Relaxed structures: Mo0.75W0.25S2 on MoSTe

In the stack, the two sheets are strained by up to about 3% to share a cell.

The stack (Mo25S45Te13W4), relaxed in r2SCAN+rVV10:
87
Lattice="12.3992 0 0 -6.1996 10.738 0 0 0 24.1435" pbc="T T F"
S 7.153 0.276 7.027
S 3.815 1.101 7.027
S 0.477 1.927 7.027
S 9.537 2.753 7.026
S 6.199 3.579 7.028
S 2.862 4.405 7.027
S -0.478 5.232 7.027
S 8.583 6.057 7.028
S 5.245 6.883 7.027
S 1.907 7.709 7.027
S -1.43 8.536 7.027
S -4.77 9.361 7.027
S 4.292 10.187 7.027
Mo 12.398 -0.001 8.47
Mo 9.059 0.827 8.47
Mo 5.723 1.652 8.471
Mo 2.386 2.477 8.469
Mo -0.954 3.305 8.469
Mo 8.106 4.131 8.47
Mo 4.769 4.956 8.47
Mo 1.432 5.782 8.471
Mo -1.908 6.608 8.471
Mo 7.152 7.432 8.47
Mo 3.814 8.259 8.47
Mo 0.476 9.086 8.472
Mo -2.862 9.91 8.471
Te 7.151 0.277 10.331
Te 3.816 1.097 10.329
Te 0.478 1.927 10.323
Te 9.537 2.758 10.327
Te 6.2 3.58 10.332
Te 2.865 4.404 10.329
Te -0.473 5.234 10.328
Te 8.583 6.058 10.331
Te 5.244 6.882 10.331
Te 1.907 7.71 10.332
Te -1.431 8.533 10.332
Te -4.772 9.356 10.327
Te 4.287 10.188 10.326
S 0.308 1.96 14.012
S 3.408 1.964 14.005
S 6.509 1.959 13.999
S 9.61 1.955 14.006
S -1.244 4.641 14.004
S 1.855 4.646 14.003
S 4.958 4.645 13.998
S 8.059 4.642 13.998
S -2.79 7.33 13.999
S 0.308 7.329 13.999
S 3.41 7.329 14
S 6.513 7.331 14
S -4.337 10.017 14.006
S -1.239 10.015 13.998
S 1.862 10.01 14.001
S 4.963 10.012 14.006
Mo 0.307 0.168 15.59
Mo 3.415 0.17 15.587
Mo 6.507 0.167 15.584
Mo 9.614 0.166 15.588
W -1.241 2.854 15.59
Mo 1.859 2.86 15.588
W 4.96 2.856 15.585
Mo 8.059 2.858 15.585
Mo -2.794 5.537 15.585
Mo 0.312 5.537 15.586
Mo 3.406 5.537 15.584
Mo 6.514 5.537 15.583
W -4.338 8.224 15.586
Mo -1.24 8.228 15.584
W 1.86 8.223 15.585
Mo 4.961 8.227 15.586
S 0.311 1.96 17.172
S 3.412 1.961 17.17
S 6.511 1.96 17.168
S 9.61 1.96 17.17
S -1.239 4.645 17.17
S 1.861 4.645 17.17
S 4.961 4.644 17.168
S 8.06 4.644 17.168
S -2.789 7.329 17.168
S 0.311 7.329 17.168
S 3.411 7.329 17.168
S 6.512 7.329 17.168
S -4.337 10.013 17.17
S -1.238 10.013 17.169
S 1.861 10.012 17.169
S 4.961 10.013 17.171
